Relaxed surfaces of NiZnGeMg2Si (Pmm2)

Miller indices refer to the conventional cell with roughly a = 3.9 Å, b = 3.9 Å, c = 6.3 Å. A slab's termination, or an adsorbate's site, needn't be the most stable one. Unless it was free, the lattice is the bulk crystal's, which may come from another functional.

A (001) slab (2 Ge, 4 Mg, 2 Ni, 2 Si and 2 Zn atoms), relaxed in r2SCAN with the first 4 atoms held:
12
Lattice="3.8838 0 0 0 3.9108 0 0 0 24.875" pbc="T T F"
Ge 0 1.955 10.791
Mg 1.942 0 11.374
Mg 0 1.955 13.501
Si 1.942 0 14.11
Mg 0 1.955 7.189
Si 1.942 0 7.683
Ni 0 0 9.149
Zn 1.942 1.955 9.233
Ni 0 0 15.492
Zn 1.942 1.955 15.581
Ge 0 1.955 17.274
Mg 1.942 0 17.603

A (111) slab (5 Ge, 10 Mg, 5 Ni, 5 Si and 5 Zn atoms), relaxed in r2SCAN with the first 10 atoms held:
30
Lattice="5.5117 0 0 2.7367 6.9142 0 0 0 25.7524" pbc="T T F"
Mg 4.162 2.31 10.767
Si 1.407 2.869 11.01
Ge 4.162 5.641 12.215
Mg 6.918 6.175 12.447
Ni 5.55 3.603 12.832
Zn 2.794 3.663 12.858
Mg 1.426 1.212 13.295
Si 4.182 1.77 13.538
Ge 6.937 4.542 14.742
Mg 4.182 5.076 14.974
Ge 1.529 0.845 7.099
Mg 4.221 1.401 7.433
Zn 2.801 5.855 7.711
Ni 5.452 5.93 8.027
Mg 1.384 3.404 8.178
Si 4.139 3.973 8.408
Ge 6.96 6.686 9.706
Mg 1.426 0.39 9.932
Zn 5.508 4.731 10.321
Ni 2.782 4.684 10.361
Ni 2.821 2.534 15.297
Zn 5.53 2.605 15.41
Mg 4.206 0.099 15.768
Si 1.501 0.739 16.033
Ge 4.218 3.446 17.41
Mg 6.973 3.949 17.58
Ni 5.569 1.336 17.681
Zn 2.892 1.474 17.984
Mg 4.26 6.017 18.294
Si 7.082 6.531 18.529

A (010) slab (8 Ge, 16 Mg, 8 Ni, 8 Si and 8 Zn atoms), relaxed in r2SCAN:
48
Lattice="3.8838 0 0 0 12.6825 0 0 0 29.9633" pbc="T T F"
Ge 0 11.006 7.261
Zn 1.942 12.465 7.491
Mg 0 8.358 7.577
Si 1.942 7.263 8.909
Si 1.942 1.629 8.993
Ni 0 0.134 9.076
Mg 1.942 4.345 9.137
Mg 1.942 10.25 9.19
Ni 0 6.323 9.455
Zn 1.942 0.049 10.917
Mg 0 2.049 11.02
Ge 0 11.134 10.956
Mg 0 8.395 11.083
Ge 0 4.697 11.175
Zn 1.942 6.316 11.229
Ni 0 0.002 12.985
Si 1.942 1.384 12.982
Ni 0 6.464 13.042
Mg 1.942 10.604 12.98
Mg 1.942 4.112 13.08
Si 1.942 7.887 13.081
Mg 0 2.064 14.919
Ge 0 4.777 14.998
Zn 1.942 6.334 14.962
Mg 0 8.405 15.044
Ge 0 11.119 14.965
Zn 1.942 12.675 15.002
Ni 0 0.122 16.922
Si 1.942 1.546 16.882
Mg 1.942 10.454 16.883
Mg 1.942 4.263 16.983
Ni 0 6.344 16.979
Si 1.942 7.725 16.982
Zn 1.942 12.657 18.734
Ge 0 11.038 18.789
Mg 0 2.053 18.88
Mg 0 8.39 18.944
Ge 0 4.793 19.007
Zn 1.942 6.39 19.047
Ni 0 12.664 20.508
Mg 1.942 3.908 20.774
Mg 1.942 10.686 20.826
Ni 0 6.475 20.887
Si 1.942 7.97 20.97
Si 1.942 0.921 21.055
Mg 0 2.017 22.387
Zn 1.942 6.123 22.472
Ge 0 4.665 22.702

A (100) slab (8 Ge, 16 Mg, 8 Ni, 8 Si and 8 Zn atoms), relaxed in r2SCAN:
48
Lattice="3.9108 0 0 0 12.6825 0 0 0 29.8553" pbc="T T F"
Si 0 11.17 7.349
Zn 1.955 12.526 7.447
Mg 0 8.556 7.523
Ge 1.955 7.422 8.8
Ge 1.955 1.771 8.905
Ni 0 0.077 9.103
Mg 1.955 4.473 9.173
Mg 1.955 10.43 9.238
Ni 0 6.397 9.489
Zn 1.955 0.149 10.888
Mg 0 2.2 10.95
Mg 0 8.547 11.043
Si 0 11.319 10.983
Si 0 4.874 11.157
Zn 1.955 6.416 11.195
Ge 1.955 1.589 12.936
Mg 1.955 10.754 12.945
Ni 0 12.673 12.942
Ni 0 6.397 13.002
Ge 1.955 8.068 13.034
Mg 1.955 4.29 13.055
Zn 1.955 0.096 14.946
Mg 0 2.233 14.882
Zn 1.955 6.438 14.909
Si 0 11.319 14.903
Si 0 4.977 14.952
Mg 0 8.574 14.974
Ge 1.955 1.727 16.821
Mg 1.955 10.631 16.801
Ni 0 0.056 16.853
Mg 1.955 4.412 16.91
Ni 0 6.332 16.914
Ge 1.955 7.93 16.92
Zn 1.955 0.074 18.661
Si 0 11.215 18.698
Mg 0 2.206 18.812
Si 0 4.978 18.872
Mg 0 8.542 18.906
Zn 1.955 6.49 18.967
Ni 0 0.055 20.366
Mg 1.955 4.089 20.618
Mg 1.955 10.814 20.682
Ni 0 6.418 20.752
Ge 1.955 8.112 20.95
Ge 1.955 1.081 21.055
Mg 0 2.215 22.332
Zn 1.955 6.184 22.409
Si 0 4.829 22.506
